Relaxed point defects in BeSnP2 (I-42d)

Each is one defect in a periodic cell, named by the atoms that it adds and removes. Nearby atoms may have rearranged, and its site needn't be the most stable one. Unless it was free, the lattice is the bulk crystal's, which may come from another functional.

Cu in place of one Sn atom (Be12CuP24Sn11, charge -3), relaxed in r2SCAN:
48
Lattice="2.7041 -8.1123 -5.4374 2.7041 8.1123 -5.4374 8.1123 -2.7041 5.4374" pbc="T T T"
Be 5.477 -2.687 -8.117
Sn 8.016 -0.074 -8.06
Be 5.357 2.669 -8.111
P 4.069 -3.779 -6.781
P 6.63 -1.555 -6.658
P 4.18 1.544 -6.668
Be 8.065 -2.688 -5.492
Be 2.763 2.685 -5.492
Sn 5.423 -5.425 -5.425
Be 2.728 -2.657 -5.403
Cu 5.407 -0.001 -5.436
Sn 10.797 -0.004 -5.41
Be 8.077 2.646 -5.414
Sn 5.42 5.386 -5.431
Be 2.709 8.101 -5.432
P 3.869 -1.237 -4.2
P 6.946 1.233 -4.204
P 3.783 -6.769 -4.059
P 7.019 -4.036 -4.064
P 9.188 -1.384 -4.072
P 3.794 4.036 -4.065
P 12.447 -4.052 -4.049
Sn 5.327 -2.629 -2.786
Be 2.737 -0.054 -2.778
Be 8.084 0.039 -2.792
Sn 5.476 2.618 -2.803
Be 8.105 -5.406 -2.723
Sn 10.817 2.7 -2.715
Be 8.101 5.398 -2.73
Sn 10.89 -2.627 -2.635
P 9.455 -9.738 -1.354
P 6.752 -6.507 -1.368
P 4.067 -4.332 -1.363
P 9.473 -4.322 -1.364
P 1.366 -1.084 -1.358
P 6.765 -1.074 -1.384
P 4.058 1.072 -1.374
P 9.461 1.071 -1.361
P 6.737 4.32 -1.369
Sn 8.103 -2.7 -0.014
Be 5.407 -0.012 -0.019
Sn 8.124 2.726 -0.003
P 9.742 -1.347 1.349
P 9.743 -6.751 1.362
P 6.482 -4.074 1.352
P 4.31 -1.333 1.374
P 6.494 1.349 1.356
Sn 8.126 0.001 2.728

Cu in place of one Sn atom (Be12CuP24Sn11, charge -1, atomic moments summing to 1.2 μB), relaxed in r2SCAN:
48
Lattice="2.7041 -8.1123 -5.4374 2.7041 8.1123 -5.4374 8.1123 -2.7041 5.4374" pbc="T T T"
Be 5.417 -2.673 -8.095
Sn 8.066 -0.024 -8.088
Be 5.41 2.667 -8.111
P 4.047 -3.797 -6.785
P 6.661 -1.531 -6.665
P 4.177 1.554 -6.667
Sn 5.42 -5.422 -5.443
Be 2.693 -2.713 -5.415
Be 8.084 -2.696 -5.42
Sn 10.811 -0.009 -5.42
Be 2.737 2.689 -5.419
Sn 5.418 5.402 -5.431
Cu 5.408 -0.006 -5.333
P 3.838 -1.286 -4.242
P 6.979 1.293 -4.246
P 3.793 -6.771 -4.069
P 7.02 -4.054 -4.072
P 12.445 -4.051 -4.059
P 9.215 -1.384 -4.056
P 3.788 4.067 -4.047
Sn 5.354 -2.645 -2.799
Be 2.731 -0.031 -2.785
Be 8.082 0.01 -2.783
Sn 5.44 2.635 -2.796
Be 8.113 -5.414 -2.733
Be 8.102 5.402 -2.728
Sn 10.875 -2.678 -2.634
P 9.455 -9.747 -1.351
P 6.775 -6.49 -1.36
P 4.074 -4.306 -1.372
P 9.459 -4.339 -1.361
P 1.375 -1.086 -1.372
P 6.75 -1.074 -1.392
P 4.051 1.064 -1.388
P 9.46 1.061 -1.374
P 6.73 4.316 -1.388
Be 5.409 -5.413 -0.011
Sn 8.102 -2.7 -0.026
Be 0.013 -0.009 -0.004
Be 5.399 -0.009 -0.021
Sn 8.115 2.715 0.003
P 6.486 1.345 1.346
P 9.735 -6.784 1.388
P 6.49 -4.055 1.354
P 4.311 -1.337 1.379
P 9.725 -1.349 1.351
Sn 8.112 -5.408 2.718
Sn 8.104 -0.007 2.721

Cu in place of one Sn atom (Be12CuP24Sn11, charge +1, atomic moments summing to 1.2 μB), relaxed in r2SCAN:
48
Lattice="2.7041 -8.1123 -5.4374 2.7041 8.1123 -5.4374 8.1123 -2.7041 5.4374" pbc="T T T"
Be 5.394 -2.664 -8.096
Sn 8.076 0 -8.11
Be 5.427 2.68 -8.137
P 4.058 -3.801 -6.801
P 6.674 -1.536 -6.681
P 4.164 1.553 -6.678
Be 8.09 2.67 -5.473
Sn 5.418 -5.415 -5.437
Be 8.086 -2.686 -5.385
Cu 5.411 0.011 -5.415
Be 2.711 2.689 -5.389
P 3.892 -1.276 -4.235
P 6.953 1.262 -4.206
P 3.789 -6.769 -4.079
P 7.028 -4.059 -4.074
P 12.452 -4.046 -4.08
P 9.223 -1.358 -4.068
P 3.789 4.068 -4.057
Sn 5.391 -2.664 -2.762
Be 2.729 0.009 -2.758
Sn 5.407 2.649 -2.752
Be 8.116 -5.418 -2.735
Sn 10.862 -2.69 -2.654
Be 8.091 -0.025 -2.74
Be 8.091 5.406 -2.723
P 9.457 -9.751 -1.355
P 6.777 -6.485 -1.355
P 4.059 -4.316 -1.368
P 9.458 -4.334 -1.366
P 1.383 -1.088 -1.384
P 6.754 -1.083 -1.369
P 4.048 1.059 -1.374
P 9.457 1.057 -1.384
P 6.729 4.326 -1.389
Sn 8.132 -8.104 0.002
Be 10.821 -5.402 -0.021
Sn 2.713 -2.701 0.005
Sn 8.084 -2.73 -0.012
Be 0.019 -0.002 -0.017
Be 5.403 -0.012 -0.004
Sn 8.114 2.708 0.02
P 9.713 -1.362 1.346
P 6.483 1.346 1.345
P 9.76 -6.759 1.387
P 6.457 -4.087 1.371
P 4.311 -1.343 1.382
Sn 8.117 -5.412 2.718
Sn 8.096 -0.01 2.721

Cu in place of one Sn atom (Be12CuP24Sn11, charge +3), loosely relaxed in r2SCAN:
48
Lattice="2.7041 -8.1123 -5.4374 2.7041 8.1123 -5.4374 8.1123 -2.7041 5.4374" pbc="T T T"
Be 5.377 0.003 -10.804
Be 5.493 -2.687 -8.155
Sn 8.079 0.045 -8.054
Be 5.403 2.693 -8.101
P 6.764 -1.665 -6.692
P 4.264 -3.661 -6.606
P 4.142 1.588 -6.635
Cu 5.506 -0.028 -5.598
Be 8.165 -2.77 -5.375
Sn 10.76 0.021 -5.395
Be 2.716 2.716 -5.388
Sn 5.49 -5.49 -5.332
P 4.33 -1.925 -5.114
P 6.874 1.301 -4.344
P 7.142 -4.145 -4.061
P 9.197 -1.383 -4.055
P 3.78 4.085 -4.093
P 3.764 -6.762 -4.027
P 12.439 -4.057 -4.022
Sn 5.466 -2.764 -2.844
Be 8.058 -0.034 -2.758
Sn 5.401 2.666 -2.804
Be 8.112 -5.444 -2.689
Sn 10.75 2.736 -2.699
Be 8.08 5.445 -2.71
Sn 10.867 -2.672 -2.618
Be 2.407 0.291 -2.439
P 4.039 -4.266 -1.407
P 9.382 -4.273 -1.381
P 6.687 -1.066 -1.427
P 9.427 1.046 -1.396
P 4.063 1.064 -1.381
P 6.765 4.296 -1.411
P 9.431 -9.729 -1.277
P 6.763 -6.447 -1.32
P 1.286 -1.087 -1.305
Be 10.485 -5.459 -0.055
Be 5.372 -5.368 -0.037
Sn 2.717 -2.668 0.002
Sn 8.027 -2.68 0.015
Be 5.373 -0.022 0.013
Sn 8.127 2.709 0.033
P 9.693 -6.765 1.44
P 6.42 -4.041 1.378
P 4.286 -1.321 1.412
P 9.693 -1.294 1.389
P 6.475 1.371 1.363
Sn 8 0.013 2.771

Cu in place of one Sn atom (Be12CuP24Sn11, charge -2, atomic moments summing to 0.6 μB), relaxed in r2SCAN:
48
Lattice="2.7041 -8.1123 -5.4374 2.7041 8.1123 -5.4374 8.1123 -2.7041 5.4374" pbc="T T T"
Be 5.429 -2.671 -8.119
Sn 8.045 -0.03 -8.09
Be 5.383 2.677 -8.136
P 4.057 -3.784 -6.79
P 6.624 -1.518 -6.688
P 4.196 1.521 -6.722
Sn 5.425 -5.412 -5.443
Be 2.722 -2.67 -5.407
Be 8.048 -2.667 -5.445
Cu 5.397 0.024 -5.382
Sn 10.806 0 -5.425
Be 2.776 2.662 -5.448
Be 8.087 2.656 -5.415
Sn 5.416 5.384 -5.435
P 3.879 -1.272 -4.202
P 6.977 1.24 -4.189
P 3.789 -6.762 -4.082
P 7.013 -4.038 -4.061
P 12.432 -4.049 -4.068
P 9.194 -1.37 -4.067
P 3.799 4.044 -4.049
Sn 5.335 -2.643 -2.765
Be 2.744 -0.053 -2.772
Be 8.097 0.028 -2.763
Sn 5.465 2.615 -2.792
Be 8.11 -5.408 -2.727
Sn 10.864 -2.654 -2.653
Sn 10.818 2.697 -2.713
Be 8.095 5.4 -2.726
P 9.455 -9.744 -1.357
P 6.759 -6.492 -1.364
P 4.067 -4.336 -1.359
P 9.467 -4.331 -1.363
P 1.372 -1.089 -1.363
P 6.759 -1.074 -1.375
P 4.056 1.068 -1.373
P 9.479 1.057 -1.352
P 6.712 4.33 -1.374
Sn 8.106 -2.704 -0.018
Be 0.01 -0.012 -0.007
Be 5.404 -0.012 -0.014
Sn 8.114 2.717 -0.008
P 9.739 -6.755 1.36
P 6.482 -4.068 1.358
P 9.744 -1.359 1.354
P 4.305 -1.338 1.377
P 6.491 1.346 1.353
Sn 8.122 -0.004 2.722

Cu in place of one Sn atom (Be12CuP24Sn11, atomic moments summing to 1.8 μB), relaxed in r2SCAN:
48
Lattice="2.7041 -8.1123 -5.4374 2.7041 8.1123 -5.4374 8.1123 -2.7041 5.4374" pbc="T T T"
Be 5.414 -2.676 -8.112
Sn 8.071 -0.014 -8.105
Be 5.416 2.676 -8.131
P 4.062 -3.795 -6.793
P 6.678 -1.542 -6.671
P 4.146 1.559 -6.666
Be 2.725 -2.693 -5.455
Be 8.083 2.666 -5.472
Sn 5.418 -5.415 -5.428
Be 8.097 -2.694 -5.417
Cu 5.411 0.001 -5.438
Be 2.713 2.693 -5.413
P 3.873 -1.261 -4.201
P 6.946 1.263 -4.195
P 3.788 -6.77 -4.071
P 7.031 -4.053 -4.07
P 12.452 -4.048 -4.07
P 9.226 -1.369 -4.066
P 3.784 4.067 -4.056
Sn 5.388 -2.661 -2.77
Be 2.735 0.003 -2.77
Be 8.085 -0.017 -2.76
Sn 5.412 2.651 -2.765
Be 8.114 -5.415 -2.733
Sn 10.865 -2.688 -2.653
Be 8.094 5.4 -2.726
P 9.457 -9.747 -1.354
P 6.773 -6.491 -1.358
P 4.06 -4.313 -1.373
P 9.462 -4.337 -1.358
P 1.38 -1.085 -1.385
P 6.756 -1.085 -1.367
P 4.046 1.069 -1.366
P 9.456 1.059 -1.381
P 6.736 4.317 -1.385
Sn 8.125 -8.105 0.007
Sn 2.71 -2.706 0.003
Sn 8.093 -2.722 -0.007
Be 0.016 -0.003 -0.013
Be 5.398 -0.01 -0.008
Sn 8.116 2.71 0.013
P 9.758 -6.758 1.384
P 6.462 -4.085 1.362
P 9.715 -1.352 1.357
P 4.309 -1.345 1.381
P 6.485 1.346 1.351
Sn 8.112 -5.411 2.715
Sn 8.1 -0.003 2.724

Cu in place of one Sn atom (Be12CuP24Sn11, charge +2, atomic moments summing to 0.6 μB), loosely relaxed in r2SCAN:
48
Lattice="2.7041 -8.1123 -5.4374 2.7041 8.1123 -5.4374 8.1123 -2.7041 5.4374" pbc="T T T"
Be 5.38 -0.006 -10.809
Be 5.505 -2.677 -8.154
Sn 8.07 0.037 -8.059
Be 5.387 2.7 -8.112
P 6.762 -1.655 -6.674
P 4.137 1.575 -6.658
P 4.28 -3.662 -6.603
Cu 5.489 -0.001 -5.608
Be 8.155 -2.761 -5.383
Sn 10.757 0.009 -5.385
Be 2.712 2.725 -5.429
Sn 5.495 -5.488 -5.326
P 4.33 -1.915 -5.1
P 6.91 1.262 -4.292
P 3.785 4.071 -4.092
P 3.761 -6.762 -4.03
P 7.141 -4.141 -4.047
P 12.433 -4.057 -4.017
P 9.19 -1.389 -4.041
Sn 5.459 -2.761 -2.843
Be 8.048 -0.003 -2.787
Sn 5.417 2.652 -2.819
Be 8.116 -5.452 -2.688
Sn 10.736 2.725 -2.7
Be 8.083 5.431 -2.714
Sn 10.865 -2.661 -2.632
Be 2.414 0.291 -2.442
P 4.042 -4.282 -1.407
P 9.378 -4.266 -1.382
P 6.689 -1.061 -1.426
P 4.067 1.067 -1.375
P 9.411 1.052 -1.384
P 6.752 4.299 -1.404
P 9.435 -9.725 -1.283
P 6.764 -6.46 -1.325
P 1.289 -1.094 -1.312
Be 5.37 -5.395 -0.026
Be 10.482 -5.413 -0.024
Sn 2.717 -2.681 0.002
Sn 8.023 -2.672 0.014
Be 5.376 -0.027 0.011
Sn 8.123 2.714 0.024
P 9.688 -6.754 1.43
P 6.424 -4.044 1.37
P 4.287 -1.327 1.411
P 9.703 -1.292 1.383
P 6.479 1.366 1.372
Sn 8.025 0.028 2.784
